Relaxed structures: In0.75Al0.25As/In0.1875Al0.8125As0.25Sb0.75 on In0.875Al0.125As(001)

Each layer is strained to the substrate's lattice, and an alloy is one quasirandom cell.

A superlattice of the two layers (Al24As30In24Sb18), relaxed in r2SCAN:
96
Lattice="8.5334 0 0 0 8.5334 0 0 0 36.2624" pbc="T T T"
In 0.054 4.19 0.635
In 4.257 0.007 0.711
In 0.025 0.078 0.686
Al 4.225 4.249 0.753
As 6.322 4.261 2.068
As 2.143 0.013 2.247
As 6.406 0.011 2.191
As 2.224 4.251 2.178
In 2.199 2.146 3.747
In 6.342 2.164 3.68
In 2.18 6.387 3.742
In 6.368 6.374 3.668
As 8.519 2.148 5.133
As 8.512 6.392 5.173
As 4.29 2.138 5.338
As 4.307 6.399 5.338
Al 4.293 0.014 6.657
In 8.501 0.023 6.664
Al 4.293 4.257 6.653
In 8.504 4.251 6.667
As 2.245 0.002 8.031
As 2.239 4.27 8.007
As 6.28 0.103 8.13
As 6.29 4.169 8.106
Al 6.343 2.152 9.545
In 6.343 6.39 9.539
In 2.192 2.151 9.551
In 2.198 6.387 9.55
As 8.427 2.141 10.893
As 8.529 6.402 10.976
As 4.378 2.232 11.055
As 4.279 6.311 11.146
In 4.293 0.026 12.521
In 8.501 0.024 12.467
Al 4.3 4.252 12.495
In 8.49 4.253 12.482
As 2.239 4.259 13.847
As 2.117 0.007 13.973
As 6.282 4.273 13.969
As 6.41 0 14.055
In 2.158 2.172 15.432
In 2.179 6.361 15.446
In 6.36 2.152 15.542
In 6.349 6.389 15.557
As 0.04 2.232 16.965
As 0.036 6.306 16.972
As 4.205 2.109 17.078
As 4.219 6.427 17.138
Al 0.039 4.267 18.335
In 0.104 0.004 18.412
Al 4.226 4.238 18.363
Al 4.139 0.038 18.479
Sb 6.409 4.165 19.833
Sb 6.331 0.097 19.948
As 2.2 0.029 20.037
Sb 2.127 4.268 19.956
Al 2.163 6.498 21.418
Al 2.067 2.07 21.474
In 6.365 6.36 21.501
Al 6.499 2.169 21.552
As 0.032 2.204 22.919
Sb 4.264 2.133 23.001
Sb 0.105 6.328 23.05
Sb 4.155 6.415 23.156
Al 0.033 4.116 24.509
In 0.005 0.128 24.555
Al 4.259 0.061 24.636
Al 4.243 4.217 24.613
Sb 6.418 4.2 26.126
Sb 6.335 0.059 26.24
Sb 2.118 4.18 26.151
Sb 2.197 0.066 26.252
Al 2.153 6.364 27.635
Al 6.377 6.377 27.656
Al 2.147 2.156 27.842
Al 6.373 2.151 27.851
As 0.016 2.185 29.123
Sb 0.011 6.332 29.15
As 4.234 2.126 29.219
Sb 4.25 6.397 29.263
Al 0.026 4.133 30.603
In 0.09 0.092 30.738
Al 4.154 0.142 30.728
Al 4.246 4.118 30.669
Sb 6.431 4.093 32.144
Sb 2.11 4.214 32.223
As 2.23 0.072 32.306
Sb 6.303 0.14 32.26
Al 2.173 6.494 33.626
In 6.358 6.348 33.732
Al 2.07 2.063 33.807
Al 6.505 2.155 33.928
As 0.05 2.107 35.258
Sb 4.252 2.227 35.334
Sb 0.114 6.426 35.255
Sb 4.142 6.3 35.369
